Relaxed point defects in Ti4C3N (Pm-3m)

Each is one defect in a periodic cell, named by the atoms that it adds and removes. Nearby atoms may have rearranged, and its site needn't be the most stable one. Unless it was free, the lattice is the bulk crystal's, which may come from another functional.

One interstitial H atom (C24HN8Ti32), relaxed in r2SCAN with the lattice free:
65
Lattice="8.6142 0.0061 0.0061 0.0061 8.6144 -0.006 8.6265 8.6145 8.6145" pbc="T T T"
N 2.158 2.152 2.14
Ti 4.31 2.155 2.143
N 6.469 2.159 2.147
Ti 8.633 2.153 2.141
Ti 2.136 4.348 2.055
C 4.322 4.316 2.139
Ti 6.475 4.309 2.139
C 8.623 4.315 2.135
N 2.165 6.462 2.132
Ti 4.329 6.466 2.136
N 6.475 6.467 2.141
Ti 8.618 6.473 2.137
Ti 2.167 8.609 2.129
C 4.322 8.619 2.139
Ti 6.475 8.622 2.139
C 8.628 8.619 2.14
H 11.429 3.695 3.683
Ti 4.397 4.336 4.324
C 6.485 4.312 4.301
Ti 8.617 4.307 4.295
C 10.751 4.335 4.324
C 4.332 6.467 4.296
Ti 6.485 6.473 4.297
C 8.633 6.463 4.296
Ti 10.788 6.486 4.301
Ti 4.332 8.614 4.294
C 6.478 8.618 4.295
Ti 8.62 8.61 4.298
C 10.781 8.611 4.303
Ti 10.756 10.688 4.336
C 4.328 10.765 4.298
Ti 6.481 10.765 4.292
C 8.63 10.761 4.297
N 10.788 6.46 6.448
N 6.481 10.767 6.449
C 8.639 12.922 6.445
N 6.482 6.464 6.452
Ti 8.626 6.464 6.452
Ti 12.95 6.474 6.462
Ti 6.48 8.615 6.452
C 8.629 8.612 6.454
Ti 10.785 8.606 6.464
C 12.943 8.619 6.456
Ti 8.625 10.763 6.455
N 10.785 10.764 6.451
Ti 12.95 10.768 6.454
Ti 6.491 12.923 6.455
Ti 10.794 12.927 6.468
C 12.952 12.929 6.456
Ti 8.629 8.614 8.602
C 10.788 8.617 8.605
Ti 12.945 8.62 8.608
C 15.094 8.621 8.61
C 8.634 10.767 8.601
Ti 10.788 10.761 8.597
C 12.942 10.771 8.608
Ti 15.096 10.771 8.61
Ti 8.626 12.924 8.592
C 10.787 12.929 8.594
Ti 12.952 12.927 8.602
C 15.098 12.927 8.606
C 8.635 15.08 8.594
Ti 10.792 15.09 8.588
C 12.949 15.083 8.601
Ti 15.1 15.085 8.604

One interstitial F atom (C24FN8Ti32), relaxed in r2SCAN with the lattice free:
65
Lattice="8.6589 0.0033 0.0033 0.0034 8.6589 0.0033 8.6656 8.6656 8.6656" pbc="T T T"
Ti 2.143 2.14 0.005
C 4.345 2.155 0.017
C 2.157 4.343 0.017
N 1.976 1.973 1.97
C 4.481 4.479 2.046
Ti 4.45 2.105 2.102
Ti 8.669 2.144 2.141
N 6.486 2.153 2.15
Ti 2.107 4.448 2.102
N 2.155 6.484 2.15
Ti 2.146 8.667 2.141
C 8.681 4.346 2.155
Ti 6.5 4.359 2.153
Ti 4.362 6.498 2.153
N 6.515 6.513 2.161
Ti 8.641 6.511 2.166
Ti 6.514 8.639 2.166
C 8.645 8.643 2.161
C 4.348 8.678 2.155
F 3.2 3.198 3.195
C 6.491 4.346 4.344
Ti 8.663 4.353 4.35
C 4.349 6.489 4.344
Ti 6.507 6.504 4.341
C 8.652 6.511 4.338
C 6.514 8.65 4.338
Ti 4.355 8.661 4.35
Ti 8.657 8.655 4.339
C 10.82 8.682 4.346
C 8.684 10.817 4.346
Ti 4.372 4.37 4.367
Ti 10.817 6.501 4.36
Ti 6.504 10.815 4.36
C 10.71 4.482 4.479
C 4.485 10.707 4.479
Ti 10.77 10.767 4.452
N 6.505 6.502 6.499
Ti 8.648 6.508 6.505
N 10.825 6.516 6.513
Ti 13.005 6.508 6.505
Ti 6.51 8.646 6.505
Ti 10.831 8.642 6.512
C 8.658 8.656 6.501
C 13.003 8.653 6.512
N 6.519 10.823 6.513
Ti 8.645 10.828 6.512
N 10.817 10.815 6.487
Ti 13.024 10.818 6.502
Ti 6.51 13.003 6.505
C 8.656 13 6.512
Ti 10.821 13.022 6.502
C 13.011 13.009 6.492
Ti 8.649 8.647 8.644
C 10.825 8.646 8.643
C 8.648 10.823 8.643
Ti 15.176 10.832 8.643
Ti 10.834 15.173 8.643
Ti 15.173 15.17 8.649
Ti 13.003 8.658 8.655
C 15.166 8.659 8.656
Ti 8.661 13 8.655
Ti 13.017 13.015 8.665
C 15.176 13.003 8.654
C 8.661 15.163 8.656
C 13.006 15.174 8.654

One interstitial Be atom (BeC24N8Ti32), relaxed in r2SCAN with the lattice free:
65
Lattice="8.6393 -0.0059 -0.0059 -0.0059 8.6393 -0.0059 8.6274 8.6275 8.6274" pbc="T T T"
C 2.167 0.018 0.006
C 0.012 2.173 0.006
Ti 4.316 4.323 0.001
Ti 4.527 2.025 2.013
Ti 2.018 4.533 2.013
N 6.522 2.15 2.138
C 8.608 4.34 2.134
N 2.143 6.529 2.138
N 6.468 6.474 2.15
Ti 8.594 6.511 2.137
C 4.334 8.615 2.134
Ti 6.504 8.6 2.137
C 8.645 8.652 2.15
N 2.206 2.213 2.201
Ti 8.633 2.164 2.152
C 4.264 4.27 2.179
Ti 6.479 4.336 2.152
Ti 4.33 6.486 2.152
Ti 2.158 8.639 2.152
Be 3.169 3.176 3.164
C 6.494 4.33 4.319
Ti 8.646 4.317 4.305
C 10.823 4.264 4.253
C 4.324 6.501 4.319
Ti 6.493 6.499 4.323
C 8.636 6.474 4.306
Ti 10.797 6.48 4.318
C 6.468 8.643 4.306
Ti 8.607 8.613 4.318
C 10.778 8.609 4.323
Ti 4.31 8.652 4.305
C 4.258 10.83 4.253
Ti 6.473 10.803 4.318
C 8.602 10.785 4.323
Ti 4.416 4.422 4.41
Ti 10.652 10.658 4.51
N 6.479 6.485 6.473
Ti 8.624 6.476 6.464
N 10.795 6.468 6.456
Ti 12.968 6.493 6.482
Ti 6.469 8.63 6.464
C 8.619 8.625 6.477
Ti 10.782 8.594 6.493
C 12.951 8.637 6.457
N 6.462 10.801 6.456
Ti 8.588 10.789 6.493
N 10.777 10.783 6.505
Ti 12.963 10.797 6.462
Ti 6.487 12.974 6.482
C 8.63 12.957 6.457
Ti 10.791 12.969 6.462
C 12.957 12.964 6.477
Ti 8.63 8.636 8.624
Ti 12.962 8.608 8.596
C 15.122 8.619 8.607
Ti 10.791 10.798 8.616
C 12.967 10.779 8.591
Ti 15.138 10.783 8.577
Ti 8.601 12.969 8.596
C 10.772 12.974 8.591
C 15.101 12.951 8.619
C 8.613 15.129 8.607
Ti 10.776 15.144 8.577
C 12.945 15.108 8.619
Ti 15.103 15.109 8.607

One interstitial B atom (BC24N8Ti32), relaxed in r2SCAN with the lattice free:
65
Lattice="8.6382 0.03 0.03 0.03 8.6382 0.03 8.6982 8.6982 8.6982" pbc="T T T"
Ti 4.322 4.328 0.04
C 6.483 4.343 0.058
C 4.337 6.489 0.058
Ti 6.501 6.507 0.052
N 2.082 2.088 2.076
Ti 4.365 2.066 2.055
Ti 2.06 4.371 2.055
N 6.476 2.18 2.168
Ti 8.636 2.178 2.166
Ti 6.506 4.351 2.202
C 8.63 4.357 2.183
N 2.174 6.482 2.168
Ti 4.345 6.512 2.202
N 6.505 6.511 2.206
Ti 8.651 6.528 2.197
Ti 2.171 8.643 2.166
C 4.35 8.636 2.183
Ti 6.521 8.658 2.197
C 8.66 8.666 2.2
C 4.265 4.271 2.317
B 3.461 3.468 3.456
C 10.961 4.301 4.289
Ti 8.684 4.358 4.347
Ti 4.352 8.69 4.347
C 4.295 10.967 4.289
C 6.591 4.392 4.38
C 8.701 6.519 4.362
Ti 10.846 6.542 4.369
C 4.386 6.598 4.38
Ti 6.575 6.582 4.379
C 6.513 8.708 4.362
Ti 8.665 8.671 4.373
C 10.827 8.666 4.375
Ti 10.728 10.735 4.42
C 8.66 10.833 4.375
Ti 6.536 10.852 4.369
Ti 4.597 4.603 4.592
Ti 8.696 6.537 6.526
N 10.85 6.541 6.53
N 6.55 6.556 6.545
Ti 6.531 8.702 6.526
C 8.684 8.69 6.532
Ti 10.841 8.688 6.546
C 13.005 8.738 6.537
Ti 8.681 10.847 6.546
N 10.842 10.848 6.53
N 6.535 10.856 6.53
C 8.731 13.011 6.537
Ti 13.023 6.612 6.6
Ti 13.013 10.882 6.56
Ti 6.605 13.029 6.6
Ti 10.876 13.019 6.56
C 13.054 13.06 6.646
Ti 8.681 8.688 8.676
C 10.843 8.696 8.684
Ti 13.016 8.701 8.689
C 15.175 8.72 8.709
C 8.69 10.85 8.684
Ti 10.839 10.846 8.691
C 13.019 10.863 8.685
Ti 15.19 10.877 8.706
Ti 8.695 13.023 8.689
C 10.857 13.025 8.685
C 8.714 15.182 8.709
Ti 10.871 15.196 8.706

One interstitial O atom (C24N8OTi32), relaxed in r2SCAN with the lattice free:
65
Lattice="8.6376 -0.0029 -0.0029 -0.0029 8.6593 -0.0002 8.6318 8.6562 8.6562" pbc="T T T"
Ti 6.482 2.176 0
Ti 6.473 6.471 -0.003
O 1.584 0.666 0.663
Ti 4.271 2.176 2.173
N 6.482 2.165 2.162
Ti 8.629 2.196 2.193
C 4.32 4.332 2.166
Ti 6.471 4.322 2.165
C 8.631 4.323 2.166
Ti 10.795 4.338 2.184
Ti 4.336 6.48 2.17
N 6.47 6.485 2.164
Ti 8.611 6.502 2.173
N 10.805 6.488 2.177
C 8.563 8.612 2.229
C 4.301 8.651 2.168
Ti 6.479 8.663 2.173
N 10.828 2.263 2.26
Ti 10.839 8.54 2.305
Ti 4.325 4.332 4.329
C 6.474 4.325 4.322
Ti 8.622 4.331 4.328
C 10.795 4.336 4.333
C 4.326 6.485 4.327
Ti 6.47 6.485 4.323
C 8.625 6.484 4.331
C 10.798 8.647 4.333
Ti 4.337 8.655 4.333
C 6.467 8.658 4.326
Ti 8.613 8.654 4.33
C 4.317 10.828 4.328
Ti 6.468 10.828 4.319
C 8.628 10.828 4.32
Ti 10.792 10.846 4.335
Ti 10.793 6.462 4.355
Ti 10.809 8.621 6.424
N 6.474 6.484 6.481
Ti 8.603 6.477 6.474
N 10.797 6.479 6.476
Ti 12.983 6.478 6.475
C 12.967 8.647 6.473
Ti 6.47 8.659 6.468
C 8.617 8.651 6.487
N 6.467 10.826 6.481
Ti 8.609 10.835 6.498
N 10.802 10.839 6.485
Ti 12.971 10.829 6.474
Ti 6.467 12.985 6.482
C 8.622 12.993 6.481
Ti 10.79 13.018 6.459
C 12.961 12.987 6.478
C 10.9 8.508 8.505
Ti 10.836 10.968 8.537
Ti 13.015 8.628 8.625
C 15.105 8.646 8.643
Ti 17.182 8.606 8.603
C 12.936 10.827 8.645
C 17.198 10.889 8.606
C 10.795 12.995 8.644
Ti 12.971 12.993 8.649
Ti 17.248 12.989 8.648
Ti 10.806 15.086 8.618
C 12.964 15.135 8.644
C 17.252 15.146 8.645
C 15.101 12.986 8.652

One interstitial P atom (C24N8PTi32), relaxed in r2SCAN with the lattice free:
65
Lattice="8.6779 -0.0024 -0.0024 -0.0024 8.6779 -0.0024 8.673 8.673 8.673" pbc="T T T"
C 2.174 0.021 0.009
C 0.015 2.18 0.009
C 6.5 4.346 0
C 4.339 6.506 0
Ti 4.634 1.954 1.942
Ti 1.947 4.641 1.942
N 6.584 2.154 2.143
C 8.621 4.369 2.139
N 2.148 6.591 2.143
Ti 8.608 6.557 2.149
C 4.362 8.628 2.139
Ti 6.55 8.615 2.149
N 2.237 2.244 2.232
Ti 8.635 2.171 2.159
C 4.252 4.259 2.211
Ti 6.527 4.368 2.166
Ti 4.362 6.534 2.166
N 6.494 6.5 2.165
Ti 2.164 8.642 2.159
C 8.69 8.697 2.163
P 3.225 3.231 3.219
C 10.894 4.256 4.245
C 4.25 10.9 4.245
Ti 8.672 4.342 4.33
C 8.684 6.504 4.331
Ti 8.635 8.642 4.349
Ti 4.335 8.678 4.33
C 6.497 8.69 4.331
C 6.562 4.363 4.351
Ti 10.85 6.531 4.354
C 4.356 6.568 4.351
Ti 6.546 6.552 4.367
C 10.823 8.625 4.355
C 8.619 10.829 4.355
Ti 6.525 10.856 4.354
Ti 4.544 4.551 4.539
Ti 10.623 10.629 4.624
N 6.523 6.53 6.518
Ti 8.662 6.514 6.502
N 10.848 6.498 6.486
Ti 13.051 6.55 6.538
Ti 10.832 8.613 6.542
Ti 6.508 8.668 6.502
C 8.658 8.665 6.518
C 13.015 8.688 6.49
Ti 8.606 10.839 6.542
N 6.491 10.855 6.486
Ti 13.037 10.854 6.517
C 8.681 13.021 6.49
Ti 10.847 13.044 6.517
Ti 6.543 13.057 6.538
N 10.824 10.83 6.574
C 13.032 13.038 6.551
Ti 13.032 8.639 8.627
Ti 10.84 10.846 8.625
C 13.038 10.827 8.611
Ti 15.226 10.836 8.598
Ti 8.633 13.039 8.627
C 10.82 13.044 8.611
Ti 10.83 15.232 8.598
Ti 8.67 8.677 8.665
C 15.201 8.662 8.65
Ti 13.011 13.017 8.662
C 8.656 15.208 8.65
Ti 15.183 15.19 8.652

One interstitial Cl atom (C24ClN8Ti32), relaxed in r2SCAN with the lattice free:
65
Lattice="-8.7 -0.0703 0.0175 -0.0174 -0.0175 8.6792 8.7528 8.7528 8.6442" pbc="T T T"
C -6.405 -0.005 0.059
N -6.482 2.139 2.246
N -2.141 2.121 2.236
Ti -4.342 2.166 2.244
Ti -6.328 0.009 2.263
Ti -2.403 -0.002 2.322
C -6.51 -0.046 4.401
Ti -6.479 2.142 4.445
C -4.321 2.137 4.42
Ti -2.155 2.15 4.418
C 0.032 2.181 4.383
Ti -4.328 4.294 4.413
C -2.154 4.307 4.406
Ti 0.037 4.344 4.436
C 2.215 4.371 4.402
Ti -4.347 -0.041 4.453
Ti -8.679 -0.057 4.564
Ti -6.443 -0.051 6.539
C -8.598 0.023 6.525
N -6.462 2.159 6.55
Ti 0.027 2.249 6.522
Ti -2.167 4.335 6.543
Ti 2.212 4.394 6.549
N -2.216 6.406 6.495
Ti -0.001 6.539 6.53
N 2.224 6.537 6.546
Ti 4.413 6.525 6.525
C -4.309 -0.049 6.575
Ti -4.297 2.134 6.566
N -2.155 2.145 6.564
C -4.326 4.295 6.562
C 0.03 4.382 6.558
C -1.017 7.605 8.339
Ti -8.403 0.219 8.532
C -4.298 2.11 8.734
Ti -6.443 2.179 8.698
Ti -2.15 2.164 8.724
C 0.056 2.27 8.72
Ti -4.359 4.262 8.733
Ti 0.012 4.339 8.691
C 2.188 4.394 8.716
Ti 2.242 6.542 8.706
C 4.324 6.513 8.735
C 6.713 8.614 8.738
Ti 4.418 8.704 8.674
C -2.179 4.245 8.753
C -0.078 6.634 8.756
Ti -2.361 6.261 8.888
Cl 0.03 8.651 10.808
Ti 0.07 2.347 10.925
C -4.343 4.279 10.926
C 0.018 4.319 10.911
Ti 2.227 4.332 10.905
N -2.178 6.444 10.93
N 2.182 6.533 10.898
Ti 4.316 6.484 10.936
C 4.397 8.71 10.893
Ti -2.208 4.238 10.954
Ti 0.059 6.272 10.984
Ti -2.168 6.453 13.058
C 0.029 6.502 13.07
Ti 2.211 6.519 13.08
C 4.368 6.521 13.068
C 6.58 8.721 13.052
Ti 6.6 8.673 15.192

One interstitial S atom (C24N8STi32), relaxed in r2SCAN with the lattice free:
65
Lattice="0.0181 8.6666 0 0 0 8.6714 8.8076 8.6848 8.6714" pbc="T T T"
Ti 0.062 2.011 2.164
Ti 0.409 6.694 2.164
C 0.123 8.697 2.164
C 0.045 2.132 4.349
C 2.251 4.294 4.351
C 0.092 6.487 4.361
Ti 2.272 6.478 4.408
Ti 0.075 8.65 4.372
C 2.27 8.654 4.351
Ti 2.269 10.799 4.365
Ti 4.45 12.959 4.368
Ti 0.056 4.296 4.474
Ti 0.059 2.111 6.5
C 0.049 4.296 6.5
Ti 2.276 4.278 6.5
Ti 0.091 6.496 6.5
N 2.261 6.475 6.5
Ti 4.414 6.481 6.5
C 0.065 8.645 6.5
C 4.453 8.646 6.5
Ti 2.27 8.664 6.5
N 2.266 10.801 6.5
Ti 4.444 10.797 6.5
C 4.457 12.963 6.5
Ti 0.056 4.296 8.526
Ti 6.648 15.153 8.508
C 2.251 4.294 8.648
C 0.092 6.487 8.638
Ti 2.272 6.478 8.591
C 4.433 6.474 8.644
Ti 0.075 8.65 8.627
Ti 4.449 8.646 8.646
C 2.27 8.654 8.648
Ti 2.269 10.799 8.634
Ti 6.644 10.797 8.611
Ti 4.45 12.959 8.631
C 0.045 2.132 8.65
C 6.646 8.631 8.669
C 4.451 10.795 8.653
C 6.639 12.982 8.668
Ti 2.375 4.239 10.835
N 6.131 6.413 10.835
N 2.321 6.467 10.835
Ti 4.232 6.491 10.835
Ti 2.304 8.721 10.835
C 4.435 8.652 10.835
Ti 6.623 8.755 10.835
N 2.267 10.811 10.835
Ti 4.421 10.754 10.835
N 6.637 10.793 10.835
Ti 6.447 12.768 10.835
C 4.417 12.938 10.835
S 8.81 13.053 10.835
C 7.332 15.257 10.835
C 4.433 6.474 13.027
Ti 4.449 8.646 13.025
C 6.646 8.631 13.002
C 4.451 10.795 13.018
C 6.639 12.982 13.003
Ti 6.644 10.797 13.059
Ti 6.648 15.153 13.163
Ti 6.64 8.688 15.171
N 6.648 10.807 15.171
Ti 6.628 12.93 15.171
N 6.663 15.148 15.171
